Relaxed structures: Fm-3m Ag(100) on I-42d MgSiAs2(110)

16 cells of Ag(100) on 3 of MgSiAs2(110), with [010] along [1-10]; the film is strained by +2.2% and −2.0% in the plane and +0.0% along its normal. The learned potential PET-MAD placed the film on the substrate, for up to three pairs of terminations. DFT then relaxed up to 6 Å on each side of the interface, with the rest of the substrate held and the rest of the film rigid, and the same atoms of each slab alone.

The interface (Ag96As66Mg33Si33), relaxed in r2SCAN+rVV10:
228
Lattice="5.1411 6.5733 0 -15.1772 6.5733 0 0 0 48" pbc="T T F"
As -12.785 7.2 7.163
As -6.012 7.2 7.163
As 0.76 7.2 7.163
As -8.299 4.167 7.597
As -1.526 4.167 7.597
As -9.93 10.74 7.597
Mg -3.932 3.062 7.948
Mg -12.336 9.635 7.948
Mg -5.563 9.635 7.948
Si -14.68 6.445 8.042
Si -7.908 6.445 8.042
Si -1.135 6.445 8.042
As -0.99 0.911 9.491
As -9.395 7.484 9.491
As -2.622 7.484 9.491
Mg -11.855 6.581 9.58
Mg -5.082 6.581 9.58
Mg 1.69 6.581 9.58
Si -0.794 3.27 9.655
Si -9.198 9.843 9.655
Si -2.426 9.843 9.655
As -5.337 4.006 9.889
As 1.436 4.006 9.889
As -6.968 10.579 9.889
As -8.705 3.976 11.616
As -1.932 3.976 11.616
As -10.336 10.549 11.616
Si -4.179 3.285 11.793
Mg -8.422 6.568 11.772
Mg -1.65 6.568 11.772
Mg 5.123 6.568 11.772
Si -12.584 9.859 11.793
Si -5.811 9.859 11.793
As -12.744 7.508 11.903
As -5.971 7.508 11.903
As 0.802 7.508 11.903
As -5.16 4.227 13.707
As 1.613 4.227 13.707
As -6.792 10.8 13.707
Mg -7.589 3.287 13.857
Mg -0.816 3.287 13.857
Si -11.791 6.573 13.857
Si -5.018 6.573 13.857
Si 1.755 6.573 13.857
Mg -9.22 9.86 13.857
As -1.143 0.703 14.008
As -9.548 7.276 14.008
As -2.775 7.276 14.008
As -12.934 7.276 15.793
As -6.161 7.276 15.793
As 0.612 7.276 15.793
Si 0 0 15.944
Mg -4.202 3.287 15.944
Mg 2.571 3.287 15.944
Si -8.404 6.573 15.944
Si -1.632 6.573 15.944
Mg -5.834 9.86 15.944
As -8.546 4.227 16.094
As -1.774 4.227 16.094
As -10.178 10.8 16.094
As -0.958 0.94 17.879
As -9.362 7.513 17.879
As -2.59 7.513 17.879
Si -7.589 3.287 18.03
Si -0.816 3.287 18.03
Mg -11.791 6.573 18.03
Mg -5.018 6.573 18.03
Mg 1.755 6.573 18.03
Si -9.22 9.86 18.03
As -5.346 3.99 18.18
As 1.427 3.99 18.18
As -6.977 10.563 18.18
As -8.732 3.99 19.966
As -1.959 3.99 19.966
As -10.363 10.563 19.966
Mg 0 0 20.116
Si -4.202 3.287 20.116
Si 2.571 3.287 20.116
Mg -8.404 6.573 20.116
Mg -1.632 6.573 20.116
Si -5.834 9.86 20.116
As -12.749 7.513 20.267
As -5.976 7.513 20.267
As 0.797 7.513 20.267
As -5.16 4.227 22.052
As 1.613 4.227 22.052
As -6.792 10.8 22.052
Mg -7.589 3.287 22.202
Mg -0.816 3.287 22.202
Si -11.791 6.573 22.202
Si -5.018 6.573 22.202
Si 1.755 6.573 22.202
Mg -9.22 9.86 22.202
As -1.143 0.703 22.353
As -9.548 7.276 22.353
As -2.775 7.276 22.353
As -6.174 7.3 24.12
As 0.591 7.308 24.101
As -12.921 7.245 24.159
Mg -4.194 3.315 24.303
Si -8.41 6.574 24.291
Si -1.627 6.583 24.273
Mg -12.602 9.823 24.278
Mg -5.806 9.878 24.283
Si -10.032 13.114 24.275
As -8.513 4.237 24.45
As -1.76 4.232 24.444
As -10.174 10.773 24.456
As -1.055 0.892 26.15
As -2.571 7.594 26.187
Mg 1.665 6.474 26.276
Mg -4.989 6.633 26.325
As -9.327 7.496 26.267
Si -0.792 3.228 26.357
Si -7.51 3.374 26.398
Si -9.162 9.847 26.377
As 1.444 3.894 26.538
Mg -11.83 6.588 26.465
As -6.929 10.566 26.52
As -5.269 4.061 26.56
As -1.898 3.976 28.306
Mg -1.528 6.567 28.285
As -8.618 4.171 28.363
Mg 4.632 6.34 28.42
Mg -7.927 6.818 28.374
As -10.36 10.195 28.416
Si -4.206 3.19 28.496
Si -12.746 9.658 28.545
Si -5.757 10.051 28.514
As -13.143 7.285 28.641
As 1.008 7.406 28.595
As -5.366 7.631 28.71
Ag -11.825 5.305 30.328
Ag -0.184 4.005 30.503
Ag -9.306 8.585 30.515
Ag -5.767 3.371 30.563
Ag -3.323 6.611 30.633
Ag 2.583 7.317 30.643
Ag -3.383 9.411 30.642
Ag 0.213 1.157 30.719
Ag 2.603 4.472 30.656
Ag -9.025 5.781 30.744
Ag -6.527 9.103 30.731
Ag -9.588 11.429 30.713
Ag -3.012 3.721 30.805
Ag -6.175 6.181 30.759
Ag -0.466 6.994 30.765
Ag -12.059 8.124 30.846
Ag -4.255 2.03 32.742
Ag -1.379 2.433 32.7
Ag 1.428 2.873 32.732
Ag -7.404 4.485 32.712
Ag -1.696 5.336 32.69
Ag 1.147 5.72 32.721
Ag 4.023 6.116 32.701
Ag -13.398 6.497 32.735
Ag -7.747 7.424 32.713
Ag -4.848 7.836 32.733
Ag -1.985 8.214 32.733
Ag -10.862 9.834 32.734
Ag -8.012 10.269 32.737
Ag -5.149 10.672 32.686
Ag -4.579 4.935 32.76
Ag -10.545 6.94 32.777
Ag -2.965 3.679 34.749
Ag -6.145 6.157 34.749
Ag -12.154 8.199 34.749
Ag 0.17 1.212 34.758
Ag -5.838 3.265 34.787
Ag -0.136 4.094 34.773
Ag 2.737 4.509 34.772
Ag -11.842 5.316 34.786
Ag -8.979 5.722 34.773
Ag -3.27 6.555 34.764
Ag -0.412 6.965 34.762
Ag 2.463 7.366 34.757
Ag -9.285 8.611 34.795
Ag -6.432 9.026 34.762
Ag -3.564 9.438 34.765
Ag -9.582 11.486 34.77
Ag -4.266 2.036 36.82
Ag -1.405 2.446 36.82
Ag 1.456 2.857 36.82
Ag -7.418 4.5 36.82
Ag -4.557 4.911 36.82
Ag -1.696 5.322 36.82
Ag 1.165 5.733 36.82
Ag 4.026 6.144 36.82
Ag -13.431 6.555 36.82
Ag -10.57 6.965 36.82
Ag -7.709 7.376 36.82
Ag -4.848 7.787 36.82
Ag -1.986 8.198 36.82
Ag -10.86 9.841 36.82
Ag -7.999 10.252 36.82
Ag -5.138 10.663 36.82
Ag 0.167 1.211 38.868
Ag -5.846 3.265 38.868
Ag -2.985 3.676 38.868
Ag -0.124 4.087 38.868
Ag 2.737 4.498 38.868
Ag -11.859 5.319 38.868
Ag -8.997 5.73 38.868
Ag -6.136 6.141 38.868
Ag -3.275 6.552 38.868
Ag -0.414 6.963 38.868
Ag 2.447 7.373 38.868
Ag -12.149 8.195 38.868
Ag -9.288 8.606 38.868
Ag -6.427 9.017 38.868
Ag -3.566 9.428 38.868
Ag -9.579 11.482 38.868
Ag -4.271 2.035 40.875
Ag -1.41 2.445 40.875
Ag 1.451 2.856 40.875
Ag -7.423 4.5 40.875
Ag -4.562 4.91 40.875
Ag -1.7 5.321 40.875
Ag 1.161 5.732 40.875
Ag 4.022 6.143 40.875
Ag -13.435 6.554 40.875
Ag -10.574 6.965 40.875
Ag -7.713 7.375 40.875
Ag -4.852 7.786 40.875
Ag -1.991 8.197 40.875
Ag -10.865 9.84 40.875
Ag -8.004 10.251 40.875
Ag -5.143 10.662 40.875

The strained slab of Fm-3m Ag(100) alone (Ag96), relaxed in r2SCAN+rVV10:
96
Lattice="5.1411 6.5733 0 -15.1772 6.5733 0 0 0 24" pbc="T T F"
Ag 0.173 1.211 6.926
Ag -5.84 3.265 6.926
Ag -2.979 3.676 6.926
Ag -0.118 4.087 6.926
Ag 2.743 4.498 6.926
Ag -11.853 5.319 6.926
Ag -8.992 5.73 6.926
Ag -6.131 6.141 6.926
Ag -3.27 6.552 6.926
Ag -0.408 6.963 6.926
Ag 2.453 7.374 6.926
Ag -12.143 8.195 6.926
Ag -9.282 8.606 6.926
Ag -6.421 9.017 6.926
Ag -3.56 9.428 6.926
Ag -9.573 11.482 6.926
Ag -4.263 2.031 8.935
Ag -1.402 2.442 8.935
Ag 1.459 2.853 8.935
Ag -7.415 4.496 8.935
Ag -4.554 4.907 8.935
Ag -1.693 5.318 8.935
Ag 1.168 5.729 8.935
Ag 4.029 6.14 8.935
Ag -13.428 6.55 8.935
Ag -10.567 6.961 8.935
Ag -7.705 7.372 8.935
Ag -4.844 7.783 8.935
Ag -1.983 8.194 8.935
Ag -10.857 9.837 8.935
Ag -7.996 10.248 8.935
Ag -5.135 10.659 8.935
Ag 0.175 1.209 10.982
Ag -5.838 3.263 10.982
Ag -2.977 3.674 10.982
Ag -0.116 4.085 10.982
Ag 2.745 4.496 10.982
Ag -11.851 5.317 10.982
Ag -8.99 5.728 10.982
Ag -6.129 6.139 10.982
Ag -3.268 6.55 10.982
Ag -0.407 6.961 10.982
Ag 2.455 7.372 10.982
Ag -12.141 8.193 10.982
Ag -9.28 8.604 10.982
Ag -6.419 9.015 10.982
Ag -3.558 9.426 10.982
Ag -9.571 11.48 10.982
Ag -4.261 2.031 13.018
Ag -1.4 2.442 13.018
Ag 1.461 2.853 13.018
Ag -7.413 4.496 13.018
Ag -4.552 4.907 13.018
Ag -1.691 5.318 13.018
Ag 1.171 5.729 13.018
Ag 4.032 6.139 13.018
Ag -13.425 6.55 13.018
Ag -10.564 6.961 13.018
Ag -7.703 7.372 13.018
Ag -4.842 7.783 13.018
Ag -1.981 8.194 13.018
Ag -10.855 9.837 13.018
Ag -7.994 10.248 13.018
Ag -5.133 10.659 13.018
Ag 0.172 1.207 15.066
Ag -5.841 3.261 15.066
Ag -2.979 3.672 15.066
Ag -0.118 4.082 15.066
Ag 2.743 4.493 15.066
Ag -11.853 5.315 15.066
Ag -8.992 5.726 15.066
Ag -6.131 6.137 15.066
Ag -3.27 6.547 15.066
Ag -0.409 6.958 15.066
Ag 2.452 7.369 15.066
Ag -12.144 8.191 15.066
Ag -9.283 8.602 15.066
Ag -6.422 9.012 15.066
Ag -3.561 9.423 15.066
Ag -9.573 11.477 15.066
Ag -4.266 2.03 17.074
Ag -1.405 2.441 17.074
Ag 1.456 2.852 17.074
Ag -7.417 4.495 17.074
Ag -4.556 4.906 17.074
Ag -1.695 5.317 17.074
Ag 1.166 5.728 17.074
Ag 4.027 6.138 17.074
Ag -13.43 6.549 17.074
Ag -10.569 6.96 17.074
Ag -7.708 7.371 17.074
Ag -4.847 7.782 17.074
Ag -1.986 8.193 17.074
Ag -10.86 9.836 17.074
Ag -7.998 10.247 17.074
Ag -5.137 10.658 17.074
